Relaxed surfaces of InYTe3 (C2/m)

Miller indices refer to the conventional cell with roughly a = 19.2 Å, b = 4.4 Å, c = 9.2 Å, beta = 103.8°. A slab's termination, or an adsorbate's site, needn't be the most stable one. Unless it was free, the lattice is the bulk crystal's, which may come from another functional.

A (20-1) slab (4 In, 12 Te and 4 Y atoms), relaxed in r2SCAN+rVV10 with the first 8 atoms held:
20
Lattice="4.4608 0 0 2.2304 11.4339 0 0 0 27.4181" pbc="T T F"
Te 2.23 1.364 11.841
Te 4.461 5.156 11.97
Te 2.23 9.314 12.071
In 2.23 6.641 12.709
In 2.23 1.22 14.709
Te 4.461 9.981 15.347
Te 4.461 2.704 15.448
Te 2.23 6.497 15.577
Te 4.478 7.848 8.116
Te 2.231 3.661 8.274
Te 4.462 0.043 8.466
In 2.251 6.316 8.81
Y 4.461 2.538 10.095
Y 4.462 10.235 10.145
Y 4.461 5.323 17.323
Y 2.229 9.06 17.273
In 2.21 1.545 18.608
Te 4.459 7.818 18.952
Te 2.23 4.2 19.144
Te 4.443 0.013 19.303

A (20-1) slab (4 In, 12 Te and 4 Y atoms), relaxed in r2SCAN+rVV10 with the first 10 atoms held:
20
Lattice="4.4608 0 0 2.2304 11.4339 0 0 0 27.4181" pbc="T T F"
Te 4.478 7.848 6.866
Te 2.231 3.661 7.024
Te 4.462 0.043 7.216
In 2.251 6.316 7.56
Y 4.461 2.538 8.845
Y 4.462 10.235 8.895
Te 2.23 1.364 10.591
Te 4.461 5.156 10.72
Te 2.23 9.314 10.821
In 2.23 6.641 11.459
In 2.227 1.44 13.389
Te 4.457 2.962 13.912
Te 2.226 6.541 14.34
Te 4.457 10.534 14.87
Y 4.456 5.115 16.08
Y 2.227 8.896 16.409
In 2.226 0.83 17.295
Te 2.226 3.608 17.546
Te 4.458 7.529 17.873
Te 2.226 11.133 18.594

A (20-1) slab with CO added as an adsorbate (1 C, 8 In, 1 O, 24 Te and 8 Y atoms), relaxed in r2SCAN+rVV10 with the first 20 atoms held:
42
Lattice="8.9215 0 0 2.2304 11.4339 0 0 0 27.4181" pbc="T T F"
Te 4.478 7.848 6.866
Te 8.939 7.848 6.866
Te 2.231 3.661 7.024
Te 6.692 3.661 7.024
Te 4.462 0.043 7.216
Te 8.923 0.043 7.216
In 2.251 6.316 7.56
In 6.712 6.316 7.56
Y 4.461 2.538 8.845
Y 8.922 2.538 8.845
Y 4.462 10.235 8.895
Y 8.922 10.235 8.895
Te 2.23 1.364 10.591
Te 6.691 1.364 10.591
Te 4.461 5.156 10.72
Te 8.922 5.156 10.72
Te 2.23 9.314 10.821
Te 6.691 9.314 10.821
In 2.23 6.641 11.459
In 6.691 6.641 11.459
In 2.24 1.431 13.389
In 6.702 1.434 13.389
Te 4.47 2.955 13.908
Te 8.933 2.957 13.907
Te 2.238 6.529 14.338
Te 6.698 6.527 14.338
Te 4.466 10.525 14.868
Te 8.926 10.524 14.863
Y 4.466 5.105 16.077
Y 8.932 5.106 16.078
Y 2.233 8.885 16.405
Y 6.698 8.884 16.403
In 2.236 0.821 17.292
In 6.697 0.81 17.291
Te 2.24 3.598 17.545
Te 6.7 3.588 17.524
Te 4.465 7.522 17.867
Te 8.925 7.52 17.871
Te 2.237 11.116 18.591
Te 6.695 11.117 18.589
C 5.845 5.46 20.746
O 6.827 5.994 20.899

A (20-1) slab (8 In, 24 Te and 8 Y atoms), relaxed in r2SCAN+rVV10 with the first 20 atoms held:
40
Lattice="8.9215 0 0 2.2304 11.4339 0 0 0 27.4181" pbc="T T F"
Te 4.478 7.848 6.866
Te 8.939 7.848 6.866
Te 2.231 3.661 7.024
Te 6.692 3.661 7.024
Te 4.462 0.043 7.216
Te 8.923 0.043 7.216
In 2.251 6.316 7.56
In 6.712 6.316 7.56
Y 4.461 2.538 8.845
Y 8.922 2.538 8.845
Y 4.462 10.235 8.895
Y 8.922 10.235 8.895
Te 2.23 1.364 10.591
Te 6.691 1.364 10.591
Te 4.461 5.156 10.72
Te 8.922 5.156 10.72
Te 2.23 9.314 10.821
Te 6.691 9.314 10.821
In 2.23 6.641 11.459
In 6.691 6.641 11.459
In 2.234 1.426 13.386
In 6.694 1.427 13.385
Te 4.463 2.949 13.91
Te 8.925 2.948 13.91
Te 2.233 6.527 14.337
Te 6.693 6.526 14.337
Te 4.462 10.522 14.871
Te 8.923 10.524 14.872
Y 4.464 5.104 16.076
Y 8.925 5.105 16.073
Y 2.231 8.881 16.407
Y 6.693 8.881 16.407
In 2.232 0.818 17.296
In 6.693 0.819 17.296
Te 2.233 3.595 17.536
Te 6.695 3.596 17.538
Te 4.462 7.516 17.87
Te 8.923 7.515 17.87
Te 2.232 11.117 18.592
Te 6.693 11.117 18.592
